Relaxed structures from a DFT study of these cases:
- dimethylbis(methylcyclopentadienyl)hafnium adsorbed on amorphous Si3N4 with 4.3 NH2 and 4.3 NH per nm²
- the reaction N-H* + Hf(MeCp)2Me2 → N-Hf(MeCp)2Me* + CH4 (Hf(MeCp)2Me2 = dimethylbis(methylcyclopentadienyl)hafnium) on amorphous Si3N4 with 4.3 NH2 and 4.3 NH per nm²
- the reaction N-H* + Hf(MeCp)2Me2 → N-Hf(MeCp)Me2* + MeCpH (Hf(MeCp)2Me2 = dimethylbis(methylcyclopentadienyl)hafnium) on amorphous Si3N4 with 4.3 NH2 and 4.3 NH per nm²

They can include metastable forms and reference structures, such as a clean host or a free molecule. Learned potentials proposed many of the starting structures, and made any amorphous part.

A slab (C13H72HfN92Si62), relaxed in r2SCAN+rVV10 with the first 78 atoms held:
240
Lattice="14.8504 0 0 -0.2059 15.6823 0 0 0 32.5" pbc="T T F"
H 13.02 4.703 6
H 5.492 12.544 6
H 11.577 2.737 6.169
H 2.224 5.796 6.18
H 4.048 10.578 6.169
H 9.546 13.637 6.18
H 4.895 0.087 6.398
H 6.408 2.757 6.418
H 12.217 7.928 6.398
H 13.73 10.598 6.418
H 0.223 4.558 6.589
H 7.545 12.399 6.589
H 4.157 3.87 6.727
H 11.479 11.711 6.727
H 0.017 7.137 6.786
H 7.34 14.978 6.786
Si 12.192 3.86 6.898
Si 4.664 11.701 6.898
H 9.923 7.277 7.009
H 2.395 15.118 7.009
H 13.265 0.943 7.178
H 5.736 8.784 7.178
N 12.342 7.451 7.282
N 4.814 15.292 7.282
H 1.965 1.413 7.474
N 8.97 2.868 7.483
N 0.587 4.529 7.536
Si 2.178 5.07 7.478
H 9.287 9.254 7.474
N 1.441 10.709 7.483
N 7.909 12.37 7.536
Si 9.501 12.911 7.478
N 3.631 4.099 7.553
H 8.647 6.42 7.608
H 5.314 6.986 7.606
N 10.953 11.94 7.553
H 1.118 14.262 7.608
H 12.636 14.827 7.606
Si 7.124 2.7 7.714
N 10.98 4.927 7.706
Si 14.446 10.541 7.714
N 3.452 12.768 7.706
N 5.484 6.014 7.828
N 12.807 13.855 7.828
Si 10.975 6.671 7.867
Si 13.918 7.426 7.882
Si 3.447 14.512 7.867
Si 6.389 15.267 7.882
N 8.33 5.551 8.019
N 0.802 13.392 8.019
N 13.073 3.293 8.276
N 5.545 11.134 8.276
N 2.119 1.667 8.433
Si 9.514 4.366 8.401
N 9.441 9.508 8.433
Si 1.986 12.207 8.401
N 6.909 1.189 8.522
Si 13.011 1.568 8.501
N 14.232 9.03 8.522
Si 5.483 9.41 8.501
Si 4.238 5.205 8.708
Si 11.56 13.046 8.708
Si 14.318 4.451 8.774
Si 6.811 5.541 8.783
N 2.79 6.118 8.84
Si 6.79 12.292 8.774
Si 14.133 13.382 8.783
N 10.112 13.959 8.84
Si 9.845 1.893 8.914
N 6.641 3.792 8.904
Si 2.317 9.734 8.914
N 13.964 11.633 8.904
N 11.346 1.037 8.985
N 3.818 8.878 8.985
N 14.023 6.166 9.137
N 6.495 14.007 9.137
N 10.729 7.092 9.543
N 3.201 14.934 9.543
Si 3.138 1.026 9.628
N 14.386 1.161 9.56
Si 0.96 2.189 9.616
Si 10.46 8.867 9.626
N 6.859 9.008 9.559
Si 8.283 10.035 9.614
N 9.863 3.392 9.789
Si 2.902 7.546 9.837
N 2.337 11.232 9.787
Si 10.224 15.387 9.839
N 9.028 0.709 9.891
N 1.501 8.55 9.892
N 4.621 1.685 10.001
Si 5.544 3.095 10.041
N 0.446 3.787 9.997
N 11.943 9.526 9.993
Si 12.869 10.937 10.037
N 7.768 11.63 9.997
Si 7.381 1.084 10.217
Si 14.706 8.93 10.215
N 4.679 4.535 10.345
N 6.421 6.385 10.317
N 11.998 12.371 10.343
N 13.745 14.214 10.325
N 2.146 1.862 10.808
Si 13.8 6.344 10.823
N 9.468 9.704 10.806
Si 6.264 14.185 10.824
Si 14.513 0.024 10.899
Si 6.987 7.873 10.895
N 6.795 2.486 11.092
Si 11.025 6.26 11.101
N 14.115 10.326 11.085
Si 3.485 14.098 11.101
N 6.353 0.113 11.252
N 12.509 5.325 11.268
N 13.681 7.954 11.254
N 4.973 13.165 11.269
Si 10.186 3.417 11.452
Si 5.723 5.369 11.512
N 3.519 7.369 11.457
Si 2.652 11.256 11.453
Si 13.044 13.195 11.519
N 10.839 15.215 11.459
Si 4.921 1.009 11.615
Si 0.704 4.34 11.619
N 0.394 5.975 11.592
N 8.429 7.308 11.614
Si 12.252 8.864 11.604
Si 8.021 12.186 11.62
N 7.707 13.818 11.593
N 0.896 15.14 11.617
N 11.712 2.665 11.837
N 9.957 5.096 11.764
N 4.181 10.501 11.834
N 2.417 12.933 11.762
N 11.082 7.677 12.143
N 3.542 15.51 12.143
N 2.309 4.329 12.237
N 9.627 12.176 12.234
N 13.691 0.746 12.265
Si 11.941 0.948 12.276
Si 2.691 2.661 12.26
N 6.166 8.587 12.266
Si 4.415 8.788 12.271
Si 10.01 10.513 12.25
Si 12.74 3.986 12.4
N 7.166 4.754 12.381
Si 8.521 5.784 12.429
Si 5.204 11.826 12.4
N 14.478 12.569 12.406
Si 0.979 13.613 12.434
N 9.087 2.654 12.518
Si 7.448 3.068 12.541
Si 3.104 5.922 12.536
H 0.535 6.458 12.474
N 1.559 10.498 12.523
Si 10.424 13.77 12.539
H 7.853 14.296 12.479
N 4.341 2.337 12.582
N 14.402 3.465 12.583
N 11.662 10.191 12.569
Si -0.093 10.872 12.567
N 6.868 11.306 12.581
Si 2.138 0.114 12.84
Si 9.467 7.964 12.831
N 4.755 5.662 12.901
N 12.073 13.502 12.901
Si 14.696 1.881 13.224
H 9.497 2.062 13.231
Si 7.168 9.727 13.223
H 1.95 9.849 13.196
N 1.621 1.702 13.315
N 8.947 9.549 13.313
H 4.792 2.582 13.457
H 12.067 10.424 13.467
H 5.08 5.161 13.715
H 13.955 9.132 13.725
H 12.374 12.965 13.703
N 2.127 6.479 13.829
N 9.434 14.332 13.818
N 11.347 0.921 13.913
N 9.002 6.65 13.88
N 3.825 8.749 13.912
N 1.456 14.486 13.879
N 6.749 2.495 14.029
N 12.32 4.589 13.956
N 14.121 10.105 13.977
N 4.774 12.42 13.956
H 11.4 4.987 14.08
H 3.881 12.878 14.069
H 6.85 1.506 14.223
H 2.219 7.411 14.203
H 9.54 15.261 14.194
H 11.619 0.083 14.418
H 11.748 1.704 14.422
H 1.675 5.813 14.433
H 4.119 7.913 14.408
H 4.227 9.533 14.418
H 9.043 13.662 14.461
H 9.569 6.275 14.626
H 12.29 7.736 14.65
H 1.965 14.125 14.671
N 14.056 1.816 14.834
H 7.054 3.011 14.844
H 12.6 4.042 14.758
N 6.532 9.662 14.836
H 5.017 11.86 14.761
H 1.556 11.669 14.89
H 13.917 0.87 15.169
H 6.431 8.715 15.184
H 11.045 11.049 15.29
H 14.388 13.352 15.411
H 14.657 2.287 15.5
H -0.026 7.395 15.45
H 7.119 10.165 15.491
C 12.689 8.009 15.619
H 11.97 12.523 15.615
H 10.07 9.016 15.727
C 0.994 11.73 15.812
C 11.825 11.482 15.926
C 14.026 7.814 16.046
Hf 13.768 10.308 16.001
C -0.075 12.606 16.089
H 2.403 9.269 16.169
C 11.952 8.577 16.683
C 10.476 8.786 16.714
C 1.193 10.88 16.929
H 11.394 11.539 16.934
H 9.982 7.876 17.069
C 2.295 9.878 17.069
H 3.251 10.387 17.227
C 14.126 8.277 17.376
H 10.197 9.595 17.39
C 14.31 12.319 17.396
C 12.853 8.767 17.761
H 2.136 9.217 17.92
C 0.244 11.267 17.915
H 13.489 12.807 17.898
H 0.161 8.257 17.991
H 12.598 9.191 18.723
H 0.139 10.816 18.891

A slab (H56N92Si62), relaxed in r2SCAN+rVV10 with the first 78 atoms held:
210
Lattice="14.8504 0 0 -0.2059 15.6823 0 0 0 32.5" pbc="T T F"
H 13.02 4.703 6
H 5.492 12.544 6
H 11.577 2.737 6.169
H 2.224 5.796 6.18
H 4.048 10.578 6.169
H 9.546 13.637 6.18
H 4.895 0.087 6.398
H 6.408 2.757 6.418
H 12.217 7.928 6.398
H 13.73 10.598 6.418
H 0.223 4.558 6.589
H 7.545 12.399 6.589
H 4.157 3.87 6.727
H 11.479 11.711 6.727
H 0.017 7.137 6.786
H 7.34 14.978 6.786
Si 12.192 3.86 6.898
Si 4.664 11.701 6.898
H 9.923 7.277 7.009
H 2.395 15.118 7.009
H 13.265 0.943 7.179
H 5.736 8.784 7.179
N 12.342 7.451 7.282
N 4.814 15.292 7.282
H 1.965 1.413 7.474
N 8.97 2.868 7.483
N 0.587 4.529 7.536
Si 2.178 5.07 7.478
H 9.287 9.254 7.474
N 1.441 10.709 7.483
N 7.909 12.37 7.536
Si 9.501 12.911 7.478
N 3.631 4.099 7.553
H 8.647 6.42 7.608
H 5.314 6.986 7.606
N 10.953 11.94 7.553
H 1.118 14.262 7.608
H 12.636 14.827 7.606
Si 7.124 2.7 7.714
N 10.98 4.927 7.706
Si 14.446 10.541 7.714
N 3.452 12.768 7.706
N 5.484 6.014 7.828
N 12.807 13.855 7.828
Si 10.975 6.671 7.867
Si 13.918 7.426 7.882
Si 3.447 14.512 7.867
Si 6.389 15.267 7.882
N 8.33 5.551 8.019
N 0.802 13.392 8.019
N 13.073 3.293 8.275
N 5.545 11.134 8.275
N 2.119 1.667 8.433
Si 9.514 4.366 8.401
N 9.441 9.508 8.433
Si 1.986 12.207 8.401
N 6.909 1.189 8.522
Si 13.011 1.568 8.501
N 14.232 9.03 8.522
Si 5.483 9.409 8.501
Si 4.238 5.205 8.707
Si 11.56 13.046 8.707
Si 14.318 4.451 8.774
Si 6.811 5.541 8.783
N 2.79 6.118 8.839
Si 6.79 12.292 8.774
Si 14.133 13.382 8.783
N 10.112 13.959 8.839
Si 9.845 1.893 8.914
N 6.641 3.792 8.904
Si 2.317 9.735 8.914
N 13.963 11.633 8.904
N 11.346 1.037 8.985
N 3.818 8.878 8.985
N 14.023 6.166 9.137
N 6.495 14.007 9.137
N 10.729 7.092 9.543
N 3.201 14.934 9.543
Si 3.139 1.026 9.628
N 14.388 1.167 9.56
Si 0.962 2.193 9.616
Si 10.461 8.868 9.629
N 6.86 9.009 9.56
Si 8.284 10.035 9.616
N 9.862 3.391 9.788
Si 2.902 7.545 9.838
N 2.334 11.232 9.788
Si 10.224 15.386 9.838
N 9.028 0.709 9.891
N 1.5 8.55 9.89
N 4.623 1.684 9.999
Si 5.543 3.095 10.039
N 0.449 3.79 9.996
N 11.945 9.525 10
Si 12.865 10.937 10.039
N 7.771 11.632 9.996
Si 7.382 1.085 10.217
Si 14.705 8.926 10.216
N 4.678 4.534 10.343
N 6.42 6.386 10.316
N 12 12.375 10.343
N 13.742 14.226 10.317
N 2.148 1.866 10.808
Si 13.798 6.344 10.823
N 9.47 9.708 10.808
Si 6.268 14.185 10.823
Si 14.513 0.032 10.897
Si 6.985 7.873 10.897
N 6.791 2.484 11.094
Si 11.022 6.26 11.101
N 14.113 10.325 11.094
Si 3.492 14.1 11.101
N 6.357 0.112 11.254
N 12.507 5.325 11.269
N 13.68 7.953 11.254
N 4.978 13.166 11.269
Si 10.184 3.417 11.451
Si 5.721 5.369 11.511
N 3.517 7.369 11.458
Si 2.656 11.257 11.451
Si 13.042 13.21 11.511
N 10.839 15.211 11.458
Si 4.925 1.012 11.615
Si 0.705 4.341 11.618
N 0.393 5.975 11.591
N 8.426 7.31 11.617
Si 12.249 8.855 11.616
Si 8.026 12.182 11.619
N 7.714 13.817 11.591
N 0.897 15.15 11.618
N 11.71 2.663 11.834
N 9.953 5.095 11.76
N 4.182 10.505 11.835
N 2.423 12.935 11.76
N 11.075 7.672 12.142
N 3.546 15.512 12.142
N 2.308 4.33 12.238
N 9.63 12.172 12.238
N 13.689 0.747 12.265
Si 11.938 0.948 12.274
Si 2.691 2.664 12.261
N 6.161 8.588 12.265
Si 4.41 8.789 12.275
Si 10.014 10.506 12.261
Si 12.738 3.984 12.398
N 7.163 4.753 12.377
Si 8.518 5.784 12.426
Si 5.21 11.826 12.398
N 14.484 12.594 12.379
Si 0.989 13.625 12.427
N 9.085 2.653 12.517
Si 7.447 3.069 12.541
Si 3.103 5.923 12.541
H 0.529 6.462 12.47
N 1.556 10.489 12.513
Si -0.08 10.91 12.541
Si 10.424 13.765 12.541
H 7.849 14.304 12.471
N 4.34 2.336 12.584
N 14.401 3.464 12.579
N 11.663 10.18 12.583
N 6.873 11.306 12.579
Si 2.142 0.118 12.841
Si 9.465 7.96 12.84
N 4.754 5.662 12.899
N 12.075 13.505 12.899
Si 14.695 1.882 13.223
H 9.498 2.064 13.231
Si 7.167 9.723 13.223
H 1.972 9.908 13.232
N 1.62 1.703 13.316
N 8.943 9.545 13.316
H 4.799 2.598 13.449
H 12.116 10.425 13.457
H 5.083 5.175 13.72
H 12.403 13.016 13.719
N 2.139 6.471 13.841
N 9.462 14.313 13.843
N 11.333 0.921 13.907
N 8.995 6.642 13.88
N 3.803 8.761 13.908
N 1.468 14.482 13.88
N 6.746 2.501 14.029
N 12.317 4.577 13.958
N 14.076 10.34 14.032
N 4.789 12.422 13.957
H 11.402 4.99 14.072
H 3.876 12.839 14.069
H 6.834 1.51 14.224
H 2.168 7.416 14.191
H 9.488 15.258 14.19
H 14.214 9.361 14.252
H 11.58 0.077 14.413
H 11.743 1.695 14.422
H 1.605 5.822 14.394
H 4.052 7.916 14.412
H 4.215 9.534 14.423
H 8.922 13.665 14.391
H 9.559 6.265 14.627
H 2.032 14.106 14.628
H 12.564 3.998 14.748
H 5.033 11.844 14.749
N 14.049 1.817 14.83
H 7.055 3.014 14.845
N 6.521 9.657 14.83
H 14.34 10.889 14.84
H 13.915 0.87 15.164
H 6.389 8.71 15.164
H 14.646 2.292 15.497
H 7.117 10.133 15.497

A slab (C8H68HfN92Si62), relaxed in r2SCAN+rVV10 with the first 78 atoms held:
231
Lattice="14.8504 0 0 -0.2059 15.6823 0 0 0 32.5" pbc="T T F"
H 13.02 4.703 6
H 5.492 12.544 6
H 11.577 2.737 6.169
H 2.224 5.796 6.18
H 4.048 10.578 6.169
H 9.546 13.637 6.18
H 4.895 0.087 6.398
H 6.408 2.757 6.418
H 12.217 7.928 6.398
H 13.73 10.598 6.418
H 0.223 4.558 6.589
H 7.545 12.399 6.589
H 4.157 3.87 6.727
H 11.479 11.711 6.727
H 0.017 7.137 6.786
H 7.34 14.978 6.786
Si 12.192 3.86 6.898
Si 4.664 11.701 6.898
H 9.923 7.277 7.009
H 2.395 15.118 7.009
H 13.265 0.943 7.179
H 5.736 8.784 7.179
N 12.342 7.451 7.282
N 4.814 15.292 7.282
H 1.965 1.413 7.474
N 8.97 2.868 7.483
N 0.587 4.529 7.536
Si 2.178 5.07 7.478
H 9.287 9.254 7.474
N 1.441 10.709 7.483
N 7.909 12.37 7.536
Si 9.501 12.911 7.478
N 3.631 4.099 7.553
H 8.647 6.42 7.608
H 5.314 6.986 7.606
N 10.953 11.94 7.553
H 1.118 14.262 7.608
H 12.636 14.827 7.606
Si 7.124 2.7 7.714
N 10.98 4.927 7.706
Si 14.446 10.541 7.714
N 3.452 12.768 7.706
N 5.484 6.014 7.828
N 12.807 13.855 7.828
Si 10.975 6.671 7.867
Si 13.918 7.426 7.882
Si 3.447 14.512 7.867
Si 6.389 15.267 7.882
N 8.33 5.551 8.019
N 0.802 13.392 8.019
N 13.073 3.293 8.275
N 5.545 11.134 8.275
N 2.119 1.667 8.433
Si 9.514 4.366 8.401
N 9.441 9.508 8.433
Si 1.986 12.207 8.401
N 6.909 1.189 8.522
Si 13.011 1.568 8.501
N 14.232 9.03 8.522
Si 5.483 9.409 8.501
Si 4.238 5.205 8.707
Si 11.56 13.046 8.707
Si 14.318 4.451 8.774
Si 6.811 5.541 8.783
N 2.79 6.118 8.839
Si 6.79 12.292 8.774
Si 14.133 13.382 8.783
N 10.112 13.959 8.839
Si 9.845 1.893 8.914
N 6.641 3.792 8.904
Si 2.317 9.735 8.914
N 13.963 11.633 8.904
N 11.346 1.037 8.985
N 3.818 8.878 8.985
N 14.023 6.166 9.137
N 6.495 14.007 9.137
N 10.729 7.092 9.543
N 3.201 14.934 9.543
Si 3.138 1.026 9.628
N 14.387 1.169 9.562
Si 0.962 2.194 9.617
Si 10.459 8.866 9.63
N 6.859 9.01 9.561
Si 8.283 10.034 9.615
N 9.863 3.391 9.789
Si 2.902 7.545 9.839
N 2.334 11.231 9.788
Si 10.224 15.387 9.838
N 9.028 0.709 9.891
N 1.499 8.55 9.889
N 4.623 1.683 9.999
Si 5.543 3.095 10.04
N 0.449 3.791 9.996
N 11.942 9.526 10.004
Si 12.865 10.935 10.036
N 7.771 11.632 9.995
Si 7.382 1.085 10.217
Si 14.706 8.929 10.219
N 4.678 4.534 10.343
N 6.42 6.386 10.317
N 11.998 12.373 10.337
N 13.738 14.23 10.314
N 2.148 1.865 10.809
Si 13.799 6.343 10.823
N 9.468 9.706 10.808
Si 6.268 14.184 10.822
Si 14.511 0.034 10.897
Si 6.984 7.873 10.898
N 6.79 2.483 11.095
Si 11.023 6.261 11.102
N 14.106 10.327 11.095
Si 3.492 14.097 11.099
N 6.357 0.111 11.255
N 12.508 5.325 11.27
N 13.682 7.953 11.254
N 4.978 13.165 11.267
Si 10.185 3.417 11.452
Si 5.719 5.369 11.511
N 3.516 7.368 11.46
Si 2.648 11.251 11.454
Si 13.038 13.21 11.501
N 10.838 15.212 11.46
Si 4.925 1.011 11.615
Si 0.704 4.339 11.621
N 0.393 5.974 11.593
N 8.426 7.31 11.618
Si 12.254 8.858 11.617
Si 8.022 12.18 11.618
N 7.714 13.816 11.593
N 0.896 15.15 11.613
N 11.71 2.662 11.839
N 9.953 5.096 11.76
N 4.176 10.505 11.848
N 2.421 12.933 11.757
N 11.077 7.676 12.143
N 3.546 15.509 12.142
N 2.308 4.328 12.24
N 9.627 12.168 12.237
N 13.688 0.742 12.271
Si 11.936 0.946 12.281
Si 2.69 2.662 12.263
N 6.159 8.586 12.267
Si 4.407 8.787 12.282
Si 10.009 10.503 12.26
Si 12.739 3.984 12.401
N 7.163 4.753 12.377
Si 8.518 5.784 12.427
Si 5.208 11.827 12.401
N 14.478 12.596 12.375
Si 0.987 13.622 12.416
N 9.084 2.653 12.517
Si 7.446 3.069 12.541
Si 3.101 5.923 12.544
H 0.53 6.462 12.471
N 1.541 10.478 12.504
Si 10.417 13.764 12.535
H 7.838 14.302 12.473
N 4.338 2.333 12.585
N 14.401 3.461 12.58
N 11.663 10.183 12.589
Si -0.098 10.906 12.555
N 6.87 11.302 12.575
Si 2.141 0.116 12.837
Si 9.465 7.959 12.842
N 4.753 5.66 12.899
N 12.067 13.497 12.888
Si 14.693 1.88 13.229
H 9.496 2.064 13.232
Si 7.163 9.723 13.225
N 1.619 1.7 13.317
N 8.942 9.544 13.319
H 1.96 9.944 13.258
H 4.799 2.598 13.449
H 12.089 10.44 13.471
H 5.084 5.178 13.722
H 12.369 12.93 13.666
N 2.138 6.472 13.843
N 11.333 0.911 13.913
N 8.997 6.641 13.88
N 3.802 8.754 13.913
N 9.469 14.299 13.853
N 1.465 14.478 13.875
N 6.745 2.502 14.03
N 12.319 4.581 13.959
N 4.798 12.45 13.952
H 3.913 12.929 14.037
H 11.407 4.999 14.073
H 14.032 9.357 14.144
N 14.125 10.373 14.079
H 6.835 1.512 14.228
H 2.161 7.42 14.184
H 9.488 15.244 14.202
H 11.585 0.069 14.422
H 11.733 1.689 14.43
H 1.598 5.826 14.395
H 4.054 7.917 14.426
H 4.184 9.54 14.431
H 8.889 13.658 14.368
H 9.559 6.264 14.629
H 2.035 14.093 14.614
N 14.048 1.819 14.835
H 7.05 3.018 14.845
H 12.567 4.007 14.753
N 6.512 9.668 14.828
H 4.967 11.857 14.753
H 13.802 14.01 14.854
H 13.887 0.881 15.184
H 6.375 8.727 15.176
H 2.166 11.816 15.222
H 14.64 2.296 15.505
H 7.09 10.162 15.497
H 11.615 12.601 15.642
C 13.646 13.527 15.809
H 2.12 10.222 15.941
Hf 14.397 11.169 15.946
C 1.757 11.252 16.071
C 12.518 12.77 16.214
H 14.525 8.563 16.801
C 14.579 13.51 16.876
H 0.696 13.991 16.867
H 2.202 11.653 16.985
H 12.902 9.134 17.206
C 13.961 9.413 17.21
C 12.765 12.297 17.529
C 14.031 12.765 17.948
H 12.103 11.677 18.115
H 14.261 9.526 18.257
H 0.886 12.253 19.154
C 14.68 12.503 19.267
H 14.19 11.683 19.791
H 14.623 13.388 19.907

A slab (C8H68HfN92Si62), relaxed in r2SCAN+rVV10 with the first 78 atoms held:
231
Lattice="14.8504 0 0 -0.2059 15.6823 0 0 0 32.5" pbc="T T F"
H 13.02 4.703 6
H 5.492 12.544 6
H 11.577 2.737 6.169
H 2.224 5.796 6.18
H 4.048 10.578 6.169
H 9.546 13.637 6.18
H 4.895 0.087 6.398
H 6.408 2.757 6.418
H 12.217 7.928 6.398
H 13.73 10.598 6.418
H 0.223 4.558 6.589
H 7.545 12.399 6.589
H 4.157 3.87 6.727
H 11.479 11.711 6.727
H 0.017 7.137 6.786
H 7.34 14.978 6.786
Si 12.192 3.86 6.898
Si 4.664 11.701 6.898
H 9.923 7.277 7.009
H 2.395 15.118 7.009
H 13.265 0.943 7.178
H 5.736 8.784 7.178
N 12.342 7.451 7.282
N 4.814 15.292 7.282
H 1.965 1.413 7.474
N 8.97 2.868 7.483
N 0.587 4.529 7.536
Si 2.178 5.07 7.478
H 9.287 9.254 7.474
N 1.441 10.709 7.483
N 7.909 12.37 7.536
Si 9.501 12.911 7.478
N 3.631 4.099 7.553
H 8.647 6.42 7.608
H 5.314 6.986 7.606
N 10.953 11.94 7.553
H 1.118 14.262 7.608
H 12.636 14.827 7.606
Si 7.124 2.7 7.714
N 10.98 4.927 7.706
Si 14.446 10.541 7.714
N 3.452 12.768 7.706
N 5.484 6.014 7.828
N 12.807 13.855 7.828
Si 10.975 6.671 7.867
Si 13.918 7.426 7.882
Si 3.447 14.512 7.867
Si 6.389 15.267 7.882
N 8.33 5.551 8.019
N 0.802 13.392 8.019
N 13.073 3.293 8.275
N 5.545 11.134 8.275
N 2.119 1.667 8.433
Si 9.514 4.366 8.401
N 9.441 9.508 8.433
Si 1.986 12.207 8.401
N 6.909 1.189 8.522
Si 13.011 1.568 8.501
N 14.232 9.03 8.522
Si 5.483 9.41 8.501
Si 4.238 5.205 8.708
Si 11.56 13.046 8.708
Si 14.318 4.451 8.774
Si 6.811 5.541 8.783
N 2.79 6.118 8.839
Si 6.79 12.292 8.774
Si 14.133 13.382 8.783
N 10.112 13.959 8.839
Si 9.845 1.893 8.914
N 6.641 3.792 8.904
Si 2.317 9.734 8.914
N 13.964 11.633 8.904
N 11.346 1.037 8.985
N 3.818 8.878 8.985
N 14.023 6.166 9.137
N 6.495 14.007 9.137
N 10.729 7.092 9.543
N 3.201 14.934 9.543
Si 3.138 1.026 9.628
N 14.386 1.169 9.562
Si 0.962 2.194 9.616
Si 10.459 8.866 9.629
N 6.859 9.01 9.561
Si 8.283 10.034 9.615
N 9.862 3.391 9.788
Si 2.902 7.545 9.839
N 2.334 11.231 9.788
Si 10.224 15.387 9.837
N 9.027 0.709 9.891
N 1.499 8.549 9.888
N 4.623 1.683 9.999
Si 5.542 3.095 10.04
N 0.448 3.79 9.996
N 11.942 9.526 10.004
Si 12.865 10.935 10.036
N 7.771 11.632 9.995
Si 7.381 1.084 10.216
Si 14.706 8.929 10.218
N 4.678 4.534 10.344
N 6.42 6.386 10.317
N 11.998 12.373 10.337
N 13.738 14.229 10.314
N 2.148 1.865 10.809
Si 13.799 6.343 10.823
N 9.468 9.706 10.808
Si 6.267 14.184 10.822
Si 14.511 0.033 10.898
Si 6.984 7.873 10.898
N 6.789 2.483 11.095
Si 11.024 6.26 11.102
N 14.107 10.327 11.094
Si 3.492 14.097 11.098
N 6.357 0.111 11.255
N 12.508 5.325 11.27
N 13.682 7.953 11.254
N 4.978 13.165 11.267
Si 10.185 3.417 11.452
Si 5.72 5.369 11.511
N 3.517 7.368 11.459
Si 2.648 11.251 11.453
Si 13.038 13.21 11.502
N 10.837 15.212 11.459
Si 4.925 1.011 11.615
Si 0.704 4.339 11.621
N 0.393 5.974 11.593
N 8.426 7.31 11.618
Si 12.255 8.857 11.616
Si 8.022 12.18 11.618
N 7.714 13.816 11.592
N 0.896 15.149 11.614
N 11.71 2.662 11.838
N 9.954 5.096 11.76
N 4.176 10.505 11.847
N 2.421 12.932 11.757
N 11.077 7.676 12.143
N 3.545 15.509 12.142
N 2.308 4.328 12.241
N 9.627 12.169 12.237
N 13.688 0.741 12.271
Si 11.936 0.946 12.28
Si 2.69 2.662 12.263
N 6.16 8.586 12.267
Si 4.407 8.787 12.282
Si 10.009 10.503 12.259
Si 12.739 3.983 12.401
N 7.164 4.753 12.376
Si 8.518 5.784 12.426
Si 5.208 11.827 12.401
N 14.478 12.596 12.376
Si 0.987 13.621 12.417
N 9.084 2.654 12.517
Si 7.446 3.069 12.541
Si 3.101 5.923 12.544
H 0.531 6.462 12.471
N 1.542 10.477 12.503
Si 10.417 13.764 12.535
H 7.838 14.302 12.473
N 4.338 2.332 12.586
N 14.401 3.46 12.58
N 11.664 10.183 12.589
Si -0.096 10.905 12.555
N 6.87 11.302 12.575
Si 2.141 0.116 12.837
Si 9.465 7.958 12.842
N 4.753 5.66 12.899
N 12.067 13.497 12.888
Si 14.693 1.879 13.229
H 9.495 2.061 13.23
Si 7.164 9.723 13.224
N 1.619 1.699 13.317
N 8.943 9.544 13.318
H 1.961 9.946 13.258
H 4.8 2.601 13.448
H 12.087 10.435 13.473
H 5.084 5.178 13.722
H 12.368 12.929 13.666
N 2.137 6.473 13.842
N 11.332 0.912 13.912
N 8.997 6.64 13.88
N 3.804 8.754 13.913
N 9.47 14.298 13.854
N 1.464 14.478 13.876
N 6.744 2.5 14.028
N 12.319 4.58 13.959
N 4.798 12.45 13.952
H 3.913 12.929 14.036
H 11.407 4.997 14.076
H 14.038 9.352 14.14
N 14.128 10.369 14.078
H 6.824 1.507 14.218
H 2.165 7.42 14.185
H 9.486 15.243 14.202
H 11.584 0.072 14.423
H 11.728 1.692 14.429
H 1.601 5.827 14.397
H 4.059 7.916 14.425
H 4.189 9.538 14.431
H 8.886 13.658 14.365
H 9.559 6.263 14.629
H 2.033 14.092 14.616
N 14.049 1.817 14.836
H 7.061 3.005 14.846
H 12.572 4.007 14.753
N 6.514 9.667 14.828
H 4.965 11.856 14.753
H 13.799 14.001 14.861
H 13.881 0.879 15.18
H 6.381 8.725 15.177
H 2.165 11.832 15.248
H 14.646 2.285 15.507
H 7.092 10.163 15.496
H 11.608 12.589 15.634
C 13.637 13.516 15.814
H 2.118 10.223 15.936
Hf 14.391 11.157 15.949
C 1.751 11.249 16.08
C 12.508 12.756 16.21
H 14.543 8.554 16.798
C 14.564 13.497 16.886
H 0.681 13.976 16.883
H 2.187 11.636 17.006
H 12.908 9.099 17.184
C 13.963 9.394 17.204
C 12.748 12.278 17.525
C 14.011 12.747 17.952
H 12.083 11.656 18.105
H 14.247 9.506 18.255
H 0.872 12.296 19.172
C 14.652 12.484 19.275
H 14.2 11.623 19.768
H 14.536 13.344 19.939
